Relaxed structures from a DFT study of a neutral Ga atom on In's site in clean InP(001)-2×4 with mixed dimers

They can include metastable forms and reference structures, such as a clean host or a free molecule. Learned potentials proposed many of the starting structures, and made any amorphous part.

A slab (GaH24In81P82), relaxed in r2SCAN+rVV10 with the first 56 atoms held:
188
Lattice="16.6476 0 0 0 16.6476 0 0 0 27.5" pbc="T T F"
H 0.994 0 6
H 3.168 0 6
H 7.33 0 6
H 9.317 0 6
H 11.492 0 6
H 15.654 0 6
H 3.168 4.162 6
H 5.155 4.162 6
H 7.33 4.162 6
H 11.492 4.162 6
H 13.479 4.162 6
H 15.654 4.162 6
H 0.994 8.324 6
H 3.168 8.324 6
H 7.33 8.324 6
H 9.317 8.324 6
H 11.492 8.324 6
H 15.654 8.324 6
H 3.168 12.486 6
H 5.155 12.486 6
H 7.33 12.486 6
H 11.492 12.486 6
H 13.479 12.486 6
H 15.654 12.486 6
P 2.081 0 6.929
P 6.243 0 6.929
P 10.405 0 6.929
P 14.567 0 6.929
P 2.081 4.162 6.929
P 6.243 4.162 6.929
P 10.405 4.162 6.929
P 14.567 4.162 6.929
P 2.081 8.324 6.929
P 6.243 8.324 6.929
P 10.405 8.324 6.929
P 14.567 8.324 6.929
P 2.081 12.486 6.929
P 6.243 12.486 6.929
P 10.405 12.486 6.929
P 14.567 12.486 6.929
In 2.081 2.081 8.4
In 6.243 2.081 8.4
In 10.405 2.081 8.4
In 14.567 2.081 8.4
In 2.081 6.243 8.4
In 6.243 6.243 8.4
In 10.405 6.243 8.4
In 14.567 6.243 8.4
In 2.081 10.405 8.4
In 6.243 10.405 8.4
In 10.405 10.405 8.4
In 14.567 10.405 8.4
In 2.081 14.567 8.4
In 6.243 14.567 8.4
In 10.405 14.567 8.4
In 14.567 14.567 8.4
P 12.514 2.044 9.873
P 0.027 2.12 9.879
P 4.169 2.061 9.885
P 8.344 2.11 9.866
P 0.021 6.215 9.864
P 8.344 6.214 9.865
P 4.176 6.28 9.874
P 12.512 6.28 9.874
P 0.027 10.409 9.88
P 4.168 10.353 9.884
P 8.344 10.435 9.866
P 12.514 10.371 9.873
P 0.021 14.538 9.866
P 8.344 14.537 9.865
P 4.176 14.603 9.876
P 12.512 14.603 9.874
In 0.048 0.001 11.311
In 8.368 -0.001 11.307
In 4.161 4.18 11.332
In 12.557 4.161 11.305
In 0.067 8.299 11.341
In 8.366 8.323 11.307
In 4.18 12.479 11.305
In 12.556 12.486 11.308
In 4.229 0.007 11.39
In 12.605 0 11.39
In 0.115 4.18 11.377
In 8.416 4.164 11.363
In 4.21 8.307 11.415
In 12.606 8.326 11.388
In 0.098 12.478 11.351
In 8.417 12.488 11.364
P 2.109 0.011 12.828
P 6.319 0.006 12.822
P 10.466 0.005 12.776
P 6.28 4.157 12.754
P 10.503 4.157 12.798
P 14.651 4.163 12.789
P 6.317 8.334 12.822
P 10.466 8.333 12.775
P 2.137 12.467 12.843
P 6.282 12.483 12.755
P 10.503 12.484 12.801
P 14.651 12.492 12.792
P 2.135 4.281 12.915
P 2.111 8.198 12.906
P 14.677 8.321 12.865
P 14.678 16.638 12.865
In 6.248 6.223 14.236
In 10.494 6.248 14.236
In 6.289 14.545 14.244
In 10.493 14.572 14.245
In 2.093 2.12 14.29
In 6.317 2.106 14.261
In 10.463 2.078 14.26
In 14.687 2.105 14.29
Ga 2.11 6.234 14.303
In 14.732 6.213 14.306
In 2.094 10.365 14.294
In 6.316 10.432 14.263
In 10.462 10.405 14.262
In 14.687 10.434 14.293
In 14.691 14.536 14.32
In 2.091 14.56 14.314
P 4.088 6.22 15.629
P 8.371 6.223 15.638
P 4.207 2.102 15.692
P 8.391 2.123 15.73
P 12.572 2.098 15.693
P 12.598 6.217 15.7
P 4.208 10.426 15.698
P 8.39 10.448 15.734
P 12.571 10.428 15.696
P 4.206 14.539 15.721
P 8.391 14.546 15.662
P 12.575 14.54 15.723
P 0.198 6.226 15.78
P 0.067 2.091 15.852
P 0.067 10.418 15.855
P 0.069 14.549 15.895
In 4.189 0.011 17.12
In 12.606 0.01 17.124
In 4.164 8.312 17.089
In 8.383 8.294 17.098
In 12.605 8.329 17.108
In 8.39 16.627 17.109
In 12.537 4.149 17.194
In 4.208 4.168 17.171
In 8.391 4.223 17.201
In 4.237 12.467 17.213
In 8.395 12.539 17.219
In 12.532 12.468 17.214
In 0.091 8.31 17.316
In 0.067 0.016 17.365
In 0.098 4.168 17.358
In 0.073 12.463 17.412
P 6.274 8.234 18.502
P 10.491 8.247 18.509
P 6.293 16.579 18.53
P 10.494 16.581 18.527
P 6.317 4.224 18.665
P 10.444 4.221 18.693
P 6.337 12.532 18.706
P 10.444 12.539 18.718
P 2.205 0.06 18.826
P 14.584 0.057 18.834
P 14.587 4.114 18.826
P 2.201 8.373 18.815
P 14.603 8.365 18.795
P 2.213 4.109 18.863
P 2.216 12.424 18.879
P 14.566 12.422 18.867
In 3.239 6.258 19.816
In 13.56 6.253 19.79
In 3.238 14.584 19.814
In 13.547 14.578 19.816
In 6.471 2.027 19.992
In 10.306 2.021 19.998
In 3.462 2.067 19.989
In 13.334 2.079 19.981
In 6.467 10.316 19.993
In 10.304 10.323 19.998
In 3.459 10.369 19.993
In 13.334 10.359 19.981
In 6.054 6.278 20.274
In 10.749 6.288 20.277
In 6.051 14.609 20.289
In 10.734 14.619 20.295
In 8.399 7.439 21.322
In 8.387 15.797 21.331
P 8.386 1.689 21.659
P 8.383 9.974 21.656
